Relaxed structures: amorphous Hf37Al33La30 oxide

A learned potential made each cell by melting and quenching, and DFT then relaxed it at 0 K.

A cell of the glass, with its volume free (Al13Hf14La11O64), relaxed in r2SCAN+rVV10:
102
Lattice="11.124 0 0 0 11.124 0 0 0 11.124" pbc="T T T"
Hf 1.23 5.405 0.089
O 2.411 7.219 0.215
O 0.079 3.8 0.412
Hf 4.337 7.572 0.514
La 4.84 4.037 0.594
La 4.711 11.023 0.698
O 2.638 4.348 1.068
O 7.046 5.102 1.091
O 0.979 9.543 1.065
O 10.851 1.483 1.396
La 8.955 3.628 1.445
O 6.271 8.232 1.394
O 5.429 1.995 1.503
O 0.108 6.282 1.542
O 8.652 9.781 1.529
O 4.698 6.08 1.923
O 3.822 9.047 1.862
O 2.733 0.339 2.243
Al 2.237 9.727 2.249
Al 7.155 9.462 2.353
La 1.212 3.024 2.473
Hf 6.625 6.539 2.586
O 8.282 1.629 2.692
O 6.055 10.753 2.707
La 10.247 11.042 2.764
O 10.426 4.031 3.186
Hf 6.458 1.689 3.27
O 8.456 5.836 3.261
Hf 10.547 6.054 3.328
O 7.386 8.368 3.678
O 3.205 2.682 3.766
Al 2.813 0.959 3.926
O 6.244 3.621 3.888
O 2.055 9.243 3.901
O 1.03 1.056 4.261
O 5.686 6.442 4.349
O 10.232 7.87 4.268
La 4.599 8.849 4.354
O 1.036 5.695 4.547
La 4.151 4.528 4.749
O 4.088 0.116 4.78
Al 8.722 8.545 4.858
O 8.966 10.307 4.873
O 6.835 1.101 5.278
La 7.611 5.191 5.447
O 9.77 1.808 5.65
Al 8.472 0.612 5.777
La 1.07 8.239 5.75
Al 0.546 1.496 5.911
Al 0.635 4.898 6.089
O 9.817 4.875 6.225
O 8.038 7.615 6.229
O 3.458 8.238 6.188
Hf 5.166 0.519 6.417
O 6.043 9.774 6.359
O 4.55 2.589 6.473
O 0.482 3.178 6.548
O 2.291 1.468 6.695
O 5.659 4.854 6.697
Al 9.723 3.169 6.842
O 2.541 4.736 6.755
O 0.291 0.055 7
O 0.625 6.294 7.188
O 10.389 8.651 7.174
O 7.78 3.318 7.304
Al 7.058 8.658 7.262
O 8.586 0.379 7.523
Al 5.939 3.146 7.487
O 3.983 10.689 7.826
Hf 2.922 3.083 7.88
O 5.81 7.676 8.002
Hf 2.05 0.042 8.148
O 6.03 1.411 8.088
Hf 3.993 8.662 8.121
Al 1.875 5.875 8.346
Hf 10.072 10.244 8.277
O 1.988 9.006 8.436
Hf 5.267 5.78 8.463
La 9.678 6.854 8.482
O 8.124 9.207 8.543
O 9.891 3.028 8.613
O 3.434 6.669 8.558
O 4.738 3.749 8.85
O 7.281 5.338 8.829
Al 8.376 3.847 9.125
Hf 7.55 0.896 9.292
O 2.399 1.651 9.319
O 1.909 4.377 9.307
O 0.71 6.699 9.635
O 0.676 10.725 9.585
O 10.253 8.761 9.942
O 9.292 0.106 10.023
La 0.099 1.899 10.244
O 7.589 2.645 10.193
O 4.198 9.061 10.207
O 9.011 4.932 10.419
Hf 1.108 8.682 10.366
O 5.481 6.159 10.47
O 6.738 10.686 10.545
Al 7.424 5.852 10.617
O 8.059 7.439 10.586
Hf 8.36 9.342 10.688

A cell of the glass, with its volume free (Al13Hf14La11O64), relaxed in r2SCAN+rVV10:
102
Lattice="11.0465 0 0 0 11.0465 0 0 0 11.0465" pbc="T T T"
O 0.327 6.573 0.057
O 7.361 2.578 0.222
O 6.66 8.695 0.224
La 6.602 5.75 0.533
O 9.143 8.913 0.493
Al 0.382 3.334 0.619
Al 6.43 1.094 0.719
O 9.104 4.979 0.713
O 9.883 2.464 0.815
O 3.155 9.168 0.888
O 4.716 1.414 1.033
O 1.371 1.966 1.003
La 2.777 5.818 1.009
O 4.506 4.435 1.151
O 7.642 10.815 1.372
O 4.883 7.289 1.546
La 10.352 0.054 1.577
O 0.927 4.48 1.812
O 0.33 8.654 1.752
Al 7.868 8.786 1.954
Hf 8.409 3.097 2.15
La 10.527 6.158 2.347
O 7.808 7.038 2.315
O 6.787 4.339 2.415
O 1.923 11.038 2.371
Hf 5.016 3.022 2.455
O 6.683 1.724 2.567
Al 1.81 1.699 2.689
Hf 2.094 9.072 2.682
O 2.114 6.976 2.953
Al 5.195 8.17 3.014
O 3.12 2.715 3.098
O 6.464 9.412 3.056
Al 7.537 0.154 3.192
O 9.038 1.349 3.151
O 9.034 9.565 3.273
O 9.196 4.212 3.621
O 3.81 8.974 3.766
O 0.808 1.644 4.147
La 7.375 5.741 4.268
O 5.118 3.611 4.418
O 5.507 7.157 4.443
O 9.778 6.884 4.465
O 0.936 9.443 4.463
O 7.365 0.251 4.942
Hf 9.912 8.898 5.009
O 1.338 5.271 5.234
La 3.088 7.109 5.191
La 2.62 3.256 5.326
Hf 1.218 0.167 5.533
La 9.13 1.741 5.479
O 3.109 0.835 5.587
La 6.091 9.416 5.621
Hf 10.627 5.773 5.936
O 10.248 10.661 6.011
Al 5.481 3.712 6.101
O 8.282 8.572 6.197
O 7.197 3.729 6.35
O 4.447 5.192 6.388
O 9.995 3.835 6.525
O 0.125 7.707 6.488
O 3.881 9.254 6.663
O 0.526 1.734 6.797
O 8.604 6.018 6.848
O 4.56 2.497 6.968
Al 8.461 4.349 7.341
O 5.833 11.028 7.343
Hf 3.885 0.352 7.378
O 1.871 10.494 7.492
O 2.667 7.109 7.681
O 6.044 7.347 7.805
O 2.283 3.705 7.861
O 0.128 5.564 8.03
O 8.339 1.299 8.107
Hf 0.36 3.37 8.139
Al 0.673 7.252 8.115
Hf 8.027 7.617 8.087
Al 2.767 8.959 8.095
Hf 4.487 6.159 8.191
La 10.671 10.848 8.447
Al 7.095 0.1 8.485
Al 3.819 3.113 8.47
O 7.923 9.567 8.822
O 9.062 3.92 8.931
O 3.482 1.49 9.039
O 4.812 4.411 9.06
O 10.031 7.633 9.062
O 1.309 8.536 9.13
O 10.845 1.863 9.34
O 3.889 9.708 9.303
O 7.919 6.24 9.6
Hf 8.881 2.117 9.988
Hf 9.882 5.61 10
O 0.405 4.151 10.126
O 4.196 6.841 10.115
O 6.532 0.217 10.166
O 9.169 0.185 10.411
Al 7.859 9.969 10.679
O 0.621 10.45 10.71
Hf 11.044 8.535 10.813
Hf 4.697 8.578 10.841
La 2.821 0.385 11.004

A cell of the glass, with its volume free (Al13Hf14La11O64), relaxed in r2SCAN+rVV10:
102
Lattice="11.1402 0 0 0 11.1402 0 0 0 11.1402" pbc="T T T"
O 0.402 9.999 0.196
Hf 1.142 8.081 0.289
O 2.51 0.866 0.444
O 2.131 6.2 0.528
La 5.011 10.463 0.548
O 9.164 2.808 0.699
Al 5.383 3.994 0.707
O 5.26 1.881 0.932
La 8.286 5.192 0.958
O 5.859 5.789 0.986
Hf 7.417 1.847 1.113
O 2.82 9.124 1.07
Al 1.81 10.557 1.156
La 0.14 1.775 1.256
O 8.293 11.063 1.334
O 5.418 8.268 1.412
O 3.962 3.851 1.942
O 8.083 7.54 1.856
O 0.2 7.942 1.973
O 6.82 3.664 2.123
La 3.764 6.271 2.082
Al 4.233 2.164 2.367
O 10.109 5.649 2.492
O 4.232 0.365 2.746
O 1.287 11.122 2.715
O 0.552 3.278 3.062
Hf 9.743 7.606 3.069
Hf 6.527 8.084 3.14
O 9.887 1.099 3.18
O 7.119 1.348 3.26
O 6.379 10.049 3.374
Hf 8.421 10.837 3.359
Hf 0.51 5.213 3.739
O 10.031 9.639 3.696
O 2.252 6.092 3.854
Al 5.604 0.602 3.955
O 4.948 2.387 4.01
O 4.777 7.636 3.986
Al 0.379 10.539 4.085
Hf 6.786 3.442 4.155
O 8.818 3.659 4.361
O 8.059 7.943 4.447
La 3.544 9.681 4.353
Hf 10.469 2.442 4.487
O 10.749 6.832 4.696
O 1.351 9.169 4.66
O 5.985 5.045 4.88
O 0.492 0.754 5.313
O 8.111 10.848 5.399
O 4.782 0.169 5.464
O 0.135 4.178 5.509
Al 0.783 7.799 5.581
La 4.099 6.27 5.866
O 6.87 2.407 6.028
O 2.963 4.294 6.142
O 9.657 2.015 6.274
La 4.333 2.368 6.435
O 3.418 8.68 6.511
La 8.872 4.332 6.711
O 1.546 6.632 6.724
La 8.486 8.749 6.657
O 10.914 8.604 6.786
Hf 8.061 0.966 6.944
Hf 1.291 4.433 7.22
Hf 0.251 1.11 7.359
O 2.055 2.484 7.7
O 7.823 6.171 7.657
O 6.19 8.214 7.718
O 10.488 5.713 7.837
O 9.796 11.139 7.833
O 1.751 11.024 7.907
O 4.989 5.479 7.965
O 10.878 3.137 8.051
O 7.306 10.603 8.095
Hf 2.942 9.537 8.186
Hf 0.267 7.409 8.317
O 8.143 2.533 8.528
Al 6.254 6.633 8.517
O 5.094 2.142 8.643
Al 6.083 9.581 8.806
O 9.485 8.088 8.931
O 2.17 5.232 9.035
Al 8.87 6.4 9.121
O 4.487 10.262 9.202
O 1.824 8.349 9.305
Al 3.947 5.57 9.417
Al 6.618 2.317 9.479
Hf 9.855 3.019 9.777
La 3.015 2.312 9.853
O 4.779 7.061 9.897
O 9.227 4.902 9.974
O 7.326 6.634 10.063
O 10.505 1.175 10.169
La 9.07 10.413 10.164
O 0.053 6.672 10.319
O 6.612 9.141 10.438
O 7.101 0.9 10.453
O 4.163 4.227 10.502
Al 1.144 5.275 10.55
O 6.777 3.49 10.774
O 0.62 3.621 10.767
Al 6.081 7.418 11.109
